Relaxed surfaces of PbZnTeO6 (P321)

Miller indices refer to the conventional cell with roughly a = 8.9 Å, c = 4.8 Å. A slab's termination, or an adsorbate's site, needn't be the most stable one. Unless it was free, the lattice is the bulk crystal's, which may come from another functional.

A (10-10) slab with H added as an adsorbate (1 H, 36 O, 6 Pb, 6 Te and 6 Zn atoms, net moment 1 μB), relaxed in r2SCAN with the first 18 atoms held:
55
Lattice="-9.6051 0 0 -4.8026 -8.8305 0 0 0 21.5284" pbc="T T F"
O -8.179 -4.202 5.889
O -3.399 -4.205 5.892
O -8.378 -1.019 5.889
O -3.588 -1.025 5.892
O -12.624 -7.22 6.182
O -7.813 -7.228 6.164
Pb -9.366 -2.815 6.721
Pb -4.578 -2.816 6.73
Te -12.074 -8.789 6.979
Te -7.273 -8.795 6.972
Zn -12.226 -5.492 7.123
Zn -7.415 -5.503 7.118
O -6.203 -1.55 7.427
O -1.39 -1.545 7.408
O -10.689 -7.679 7.72
O -5.905 -7.671 7.73
O -10.634 -4.41 7.858
O -5.832 -4.413 7.871
O -8.205 -0.287 8.593
O -3.386 -0.322 8.578
O -8.536 -5.946 8.685
O -8.5 -3.144 8.683
O -3.702 -5.9 8.823
O -3.704 -3.113 8.758
Zn -2.182 -2.034 9.39
Pb -9.57 -7.716 9.503
Pb -4.823 -7.715 9.522
Te -9.618 -4.539 9.454
Zn -7.204 -1.926 9.534
Te -4.806 -4.491 9.569
O -10.717 -5.936 10.194
O -5.902 -5.933 10.28
O -10.608 -3.214 10.389
O -5.91 -3.139 10.392
O -1.374 -0.413 10.462
O -6.138 -0.256 10.482
O -8.473 -4.62 10.965
O -8.308 -7.574 11.2
O -3.802 -4.446 11.25
O -13.448 -7.727 11.382
O -8.175 -1.523 11.405
Zn -7.152 -5.808 11.872
Zn -11.666 -5.303 11.878
O -3.601 -1.396 11.937
Te -11.961 -8.713 12.028
Te -2.341 -0.057 12.038
Pb -9.075 -3.163 12.417
Pb -5.291 -2.937 12.548
O -11.34 -7.116 12.719
O -6.527 -7.411 12.95
O -10.746 -4.06 13.131
O -7.126 -4.126 13.067
O -1.22 -1.243 13.159
H -1.714 -2.087 13.254
O -6.381 -1 13.29

A (10-10) slab with H added as an adsorbate (1 H, 36 O, 6 Pb, 6 Te and 6 Zn atoms, net moment 1 μB), relaxed in r2SCAN with the first 18 atoms held:
55
Lattice="-9.6051 0 0 -4.8026 -8.8305 0 0 0 21.5284" pbc="T T F"
O -8.179 -4.202 5.889
O -3.399 -4.205 5.892
O -8.378 -1.019 5.889
O -3.588 -1.025 5.892
O -12.624 -7.22 6.182
O -7.813 -7.228 6.164
Pb -9.366 -2.815 6.721
Pb -4.578 -2.816 6.73
Te -12.074 -8.789 6.979
Te -7.273 -8.795 6.972
Zn -12.226 -5.492 7.123
Zn -7.415 -5.503 7.118
O -6.203 -1.55 7.427
O -1.39 -1.545 7.408
O -10.689 -7.679 7.72
O -5.905 -7.671 7.73
O -10.634 -4.41 7.858
O -5.832 -4.413 7.871
O -8.21 -0.298 8.588
O -3.39 -0.333 8.572
O -8.52 -5.931 8.709
O -8.524 -3.13 8.686
O -3.709 -5.897 8.815
O -3.728 -3.103 8.771
Zn -2.185 -2.015 9.328
Pb -9.52 -7.706 9.524
Pb -4.821 -7.71 9.505
Te -9.634 -4.528 9.464
Zn -7.171 -1.959 9.512
Te -4.822 -4.5 9.58
O -10.713 -5.951 10.19
O -5.929 -5.942 10.279
O -10.664 -3.19 10.375
O -5.923 -3.172 10.424
O -1.417 -0.412 10.445
O -6.09 -0.274 10.435
O -8.54 -4.53 10.987
O -3.81 -4.48 11.245
O -13.415 -7.758 11.334
O -8.25 -7.655 11.286
O -8.084 -1.582 11.427
Zn -7.329 -5.795 11.859
Zn -11.744 -5.408 11.866
Te -11.937 -8.781 11.978
Te -6.856 -8.801 12.178
Pb -9.389 -3.019 12.406
O -11.348 -7.195 12.715
Pb -5.498 -3.185 12.67
O -3.489 -1.084 12.784
H -4.347 -0.599 12.854
O -6.425 -7.21 12.985
O -0.831 -1.086 13.037
O -10.789 -4.29 13.128
O -7.397 -4.122 13.131
O -6.126 -1.002 13.159

A (10-10) slab with H added as an adsorbate (1 H, 36 O, 6 Pb, 6 Te and 6 Zn atoms, net moment 1 μB), relaxed in r2SCAN with the first 18 atoms held:
55
Lattice="-9.6051 0 0 -4.8026 -8.8305 0 0 0 21.5284" pbc="T T F"
O -8.179 -4.202 5.889
O -3.399 -4.205 5.892
O -8.378 -1.019 5.889
O -3.588 -1.025 5.892
O -12.624 -7.22 6.182
O -7.813 -7.228 6.164
Pb -9.366 -2.815 6.721
Pb -4.578 -2.816 6.73
Te -12.074 -8.789 6.979
Te -7.273 -8.795 6.972
Zn -12.226 -5.492 7.123
Zn -7.415 -5.503 7.118
O -6.203 -1.55 7.427
O -1.39 -1.545 7.408
O -10.689 -7.679 7.72
O -5.905 -7.671 7.73
O -10.634 -4.41 7.858
O -5.832 -4.413 7.871
O -8.211 -0.296 8.584
O -3.384 -0.305 8.591
O -8.549 -3.112 8.748
O -3.718 -3.121 8.721
O -8.498 -5.889 8.793
O -3.708 -5.896 8.781
Pb -9.568 -7.702 9.487
Pb -4.804 -7.707 9.514
Te -9.636 -4.504 9.538
Te -4.833 -4.503 9.495
Zn -7.258 -1.895 9.566
Zn -2.427 -1.948 9.605
O -10.725 -5.945 10.216
O -5.922 -5.919 10.227
O -5.935 -3.136 10.313
O -10.718 -3.168 10.426
O -6.097 -0.303 10.432
O -1.352 -0.308 10.493
O -3.81 -4.414 11.126
O -13.137 -7.547 11.195
O -8.588 -4.483 11.186
O -8.521 -7.675 11.319
O -3.446 -1.549 11.515
O -8.215 -1.403 11.52
Zn -12.068 -5.752 11.712
Zn -6.976 -5.52 11.902
Te -11.868 -8.812 12.017
Te -7.162 -8.803 12.057
Pb -5.021 -2.83 12.279
Pb -9.791 -2.904 12.46
O -6.538 -7.238 12.826
O -11.408 -7.287 12.941
O -11.345 -4.466 13.071
O -6.175 -4.24 13.13
O -5.992 -1.068 13.124
O -1.415 -1.095 13.22
H -11.054 -4.984 13.835

A (10-10) slab (36 O, 6 Pb, 6 Te and 6 Zn atoms), relaxed in r2SCAN with the first 18 atoms held:
54
Lattice="-9.6051 0 0 -4.8026 -8.8305 0 0 0 21.5284" pbc="T T F"
O -8.179 -4.202 5.889
O -3.399 -4.205 5.892
O -8.378 -1.019 5.889
O -3.588 -1.025 5.892
O -12.624 -7.22 6.182
O -7.813 -7.228 6.164
Pb -9.366 -2.815 6.721
Pb -4.578 -2.816 6.73
Te -12.074 -8.789 6.979
Te -7.273 -8.795 6.972
Zn -12.226 -5.492 7.123
Zn -7.415 -5.503 7.118
O -6.203 -1.55 7.427
O -1.39 -1.545 7.408
O -10.689 -7.679 7.72
O -5.905 -7.671 7.73
O -10.634 -4.41 7.858
O -5.832 -4.413 7.871
O -8.22 -0.299 8.573
O -3.416 -0.304 8.571
O -8.511 -3.124 8.716
O -3.709 -3.128 8.72
O -8.502 -5.911 8.783
O -3.7 -5.912 8.791
Pb -9.614 -7.708 9.509
Pb -4.818 -7.709 9.51
Te -9.609 -4.506 9.513
Te -4.806 -4.509 9.521
Zn -7.19 -1.916 9.492
Zn -2.405 -1.914 9.513
O -10.722 -5.909 10.234
O -5.92 -5.909 10.243
O -10.705 -3.124 10.312
O -5.901 -3.125 10.318
O -6.213 -0.303 10.441
O -1.412 -0.303 10.447
O -8.586 -4.418 11.16
O -3.78 -4.419 11.166
O -13.341 -7.691 11.293
O -8.541 -7.691 11.297
O -8.223 -1.556 11.631
O -3.421 -1.556 11.627
Zn -11.803 -5.495 11.911
Zn -7.005 -5.492 11.914
Te -11.958 -8.795 12.044
Te -7.158 -8.793 12.049
Pb -9.848 -2.811 12.308
Pb -5.044 -2.813 12.315
O -11.429 -7.221 12.848
O -6.63 -7.219 12.854
O -11.013 -4.216 13.137
O -6.21 -4.218 13.143
O -6.023 -1.007 13.128
O -1.226 -1.008 13.132
